Relaxed surfaces of Th2CoNiTc2Si4 (Ibam)

Miller indices refer to the conventional cell with roughly a = 5.9 Å, b = 11.7 Å, c = 9.7 Å. A slab's termination, or an adsorbate's site, needn't be the most stable one. Unless it was free, the lattice is the bulk crystal's, which may come from another functional.

A (001) slab (8 Co, 8 Ni, 32 Si, 16 Tc and 16 Th atoms), relaxed in r2SCAN:
80
Lattice="5.898 0 0 0 11.6303 0 0 0 35.2176" pbc="T T F"
Th 1.488 4.334 8.234
Th 4.41 7.296 8.234
Si 4.417 4.414 9.025
Si 1.481 7.217 9.025
Si 1.442 1.34 9.262
Si 4.456 10.29 9.262
Tc 2.984 2.885 10.226
Tc 5.86 2.913 10.247
Tc 0.038 8.718 10.247
Tc 2.914 8.745 10.226
Ni 2.949 0 10.328
Ni 0 5.815 10.289
Co 2.949 5.815 10.265
Co 0 0 10.356
Si 4.433 1.37 11.415
Si 1.491 4.379 11.441
Si 4.407 7.252 11.441
Si 1.465 10.26 11.415
Th 1.469 1.476 12.716
Th 4.416 4.372 12.667
Th 1.482 7.259 12.667
Th 4.429 10.154 12.716
Si 4.438 1.387 14.003
Si 1.494 4.43 14.007
Si 4.404 7.2 14.007
Si 1.46 10.243 14.003
Co 0 0 15.156
Ni 2.949 0 15.157
Tc 2.954 2.896 15.161
Tc 5.895 2.93 15.16
Ni 0 5.815 15.163
Co 2.949 5.815 15.171
Tc 0.003 8.7 15.16
Tc 2.944 8.734 15.161
Si 1.458 1.395 16.304
Si 4.408 4.431 16.313
Si 1.49 7.199 16.313
Si 4.44 10.236 16.304
Th 4.423 1.442 17.598
Th 1.474 4.374 17.619
Th 4.424 7.257 17.619
Th 1.475 10.189 17.598
Si 1.459 1.384 18.904
Si 4.407 4.421 18.913
Si 1.491 7.21 18.913
Si 4.439 10.246 18.904
Co 0 0 20.046
Ni 2.949 0 20.054
Tc 0.005 2.919 20.056
Tc 2.946 2.885 20.057
Ni 0 5.815 20.06
Co 2.949 5.815 20.061
Tc 2.952 8.745 20.057
Tc 5.893 8.711 20.056
Si 4.443 1.385 21.21
Si 1.489 4.428 21.214
Si 4.409 7.202 21.214
Si 1.455 10.246 21.21
Th 1.467 1.444 22.549
Th 4.418 4.339 22.501
Th 1.48 7.291 22.501
Th 4.431 10.187 22.549
Si 4.44 1.436 23.776
Si 1.484 4.445 23.802
Si 4.414 7.185 23.802
Si 1.458 10.194 23.776
Ni 2.949 0 24.927
Ni 0 5.815 24.888
Co 2.949 5.815 24.861
Co 0 0 24.952
Tc 0.035 2.93 24.991
Tc 2.911 2.902 24.97
Tc 2.987 8.728 24.97
Tc 5.863 8.701 24.991
Si 4.391 4.475 25.955
Si 1.507 7.156 25.955
Si 1.468 1.401 26.192
Si 4.43 10.229 26.192
Th 4.437 1.481 26.983
Th 1.461 10.149 26.983

A (001) slab (8 Co, 8 Ni, 32 Si, 16 Tc and 16 Th atoms, net moment 1.8 μB), relaxed in r2SCAN with the first 40 atoms held:
80
Lattice="5.898 0 0 0 11.6303 0 0 0 33.9204" pbc="T T F"
Si 1.457 1.39 12.709
Si 4.406 4.426 12.709
Si 1.492 7.205 12.709
Si 4.441 10.241 12.709
Co 0 0 13.862
Ni 2.949 0 13.862
Tc 0 2.926 13.862
Tc 2.949 2.889 13.862
Ni 0 5.815 13.862
Co 2.949 5.815 13.862
Tc 0 8.704 13.862
Tc 2.949 8.741 13.862
Si 4.441 1.39 15.014
Si 1.492 4.426 15.014
Si 4.406 7.205 15.014
Si 1.457 10.241 15.014
Th 1.475 1.437 16.312
Th 4.424 4.378 16.312
Th 1.474 7.252 16.312
Th 4.423 10.193 16.312
Si 4.441 1.39 17.609
Si 1.492 4.426 17.609
Si 4.406 7.205 17.609
Si 1.457 10.241 17.609
Co 0 0 18.761
Ni 2.949 0 18.761
Tc 0 2.926 18.761
Tc 2.949 2.889 18.761
Ni 0 5.815 18.761
Co 2.949 5.815 18.761
Tc 0 8.704 18.761
Tc 2.949 8.741 18.761
Si 1.457 1.39 19.914
Si 4.406 4.426 19.914
Si 1.492 7.205 19.914
Si 4.441 10.241 19.914
Th 4.423 1.437 21.211
Th 1.474 4.378 21.211
Th 4.424 7.252 21.211
Th 1.475 10.193 21.211
Si 4.464 1.372 7.991
Si 1.515 4.443 7.991
Si 4.383 7.188 7.991
Si 1.434 10.258 7.991
Co 0 0 9.031
Ni 2.949 0 8.992
Tc 0.01 2.926 8.994
Tc 2.959 2.889 8.994
Ni 0 5.815 8.992
Co 2.949 5.815 9.031
Tc 2.939 8.742 8.994
Tc 5.888 8.704 8.994
Si 1.464 1.382 10.099
Si 4.413 4.434 10.099
Si 1.485 7.197 10.099
Si 4.434 10.249 10.099
Th 4.429 1.466 11.375
Th 1.48 4.349 11.375
Th 4.418 7.282 11.375
Th 1.469 10.164 11.375
Si 1.453 1.413 22.463
Si 4.402 4.402 22.463
Si 1.496 7.229 22.463
Si 4.445 10.217 22.463
Ni 2.949 0 23.63
Ni 0 5.815 23.63
Co 0 0 23.66
Tc 2.94 2.888 23.714
Tc 5.889 2.927 23.714
Co 2.949 5.815 23.66
Tc 0.009 8.704 23.714
Tc 2.958 8.742 23.714
Si 4.427 1.376 24.878
Si 1.478 4.439 24.878
Si 4.42 7.192 24.878
Si 1.471 10.254 24.878
Th 1.459 1.471 25.755
Th 4.408 4.344 25.755
Th 1.49 7.287 25.755
Th 4.439 10.159 25.755

A (011) slab (8 Co, 8 Ni, 32 Si, 16 Tc and 16 Th atoms), relaxed in r2SCAN:
80
Lattice="5.898 0 0 0 15.2079 0 0 0 30.6352" pbc="T T F"
Si 1.499 2.253 7.866
Si 1.482 13.821 7.953
Ni 0.161 0.442 8.142
Co 2.831 0.42 8.083
Th 4.408 3.034 8.82
Th 1.449 10.777 9.005
Si 1.466 7.564 9.566
Si 4.423 15.163 9.616
Si 1.496 3.814 9.743
Si 4.42 11.267 9.727
Tc 2.984 13.214 9.691
Tc 5.851 13.212 9.653
Tc 3.037 5.681 9.76
Tc 5.827 5.656 9.785
Th 1.489 0.775 10.64
Th 4.418 8.363 10.675
Si 1.451 12.86 11.524
Si 4.416 1.655 11.573
Ni 0.016 3.443 11.56
Co 2.952 3.444 11.565
Si 4.412 5.246 11.648
Si 1.453 9.212 11.591
Co 0.002 11.023 11.573
Ni 2.938 11.027 11.581
Th 1.473 6.118 12.426
Th 4.423 13.698 12.477
Si 1.495 3.122 13.342
Tc 2.956 1.199 13.45
Tc 5.895 1.231 13.436
Tc 2.942 8.821 13.44
Si 4.432 10.72 13.362
Tc 5.896 8.798 13.458
Si 1.452 14.523 13.535
Si 4.405 6.913 13.57
Th 4.421 3.915 14.391
Th 1.466 11.528 14.355
Si 4.44 0.794 15.306
Si 1.491 4.807 15.331
Co 2.944 6.606 15.33
Ni 5.897 6.605 15.332
Si 1.485 8.41 15.316
Si 4.434 12.399 15.321
Ni 2.948 14.204 15.305
Co 5.893 14.203 15.307
Th 1.472 1.686 16.246
Th 4.415 9.28 16.282
Si 4.401 6.286 17.102
Si 1.456 13.895 17.067
Tc 0.007 4.401 17.187
Tc 2.946 4.37 17.201
Tc 2.947 12.01 17.179
Tc 5.891 11.988 17.197
Si 4.444 2.479 17.295
Si 1.483 10.088 17.275
Th 1.475 7.11 18.16
Th 4.422 14.691 18.211
Si 1.463 0.355 18.989
Si 4.402 11.596 19.046
Co 0.003 2.156 19.072
Ni 2.965 2.157 19.077
Si 1.467 3.946 19.064
Si 4.401 7.949 19.113
Co 2.951 9.786 19.064
Ni 5.887 9.782 19.056
Th 4.438 4.825 19.997
Th 1.469 12.446 19.962
Si 4.445 1.786 20.894
Tc 0.036 7.594 20.946
Si 1.471 9.541 20.909
Tc 0.087 15.128 20.877
Tc 2.878 15.152 20.852
Si 1.474 5.645 21.021
Tc 2.902 7.597 20.984
Si 4.414 13.244 21.071
Th 4.398 10.031 21.633
Th 1.459 2.566 21.817
Ni 3.11 5.158 22.495
Co 5.78 5.18 22.555
Si 4.431 6.988 22.684
Si 4.447 3.347 22.771
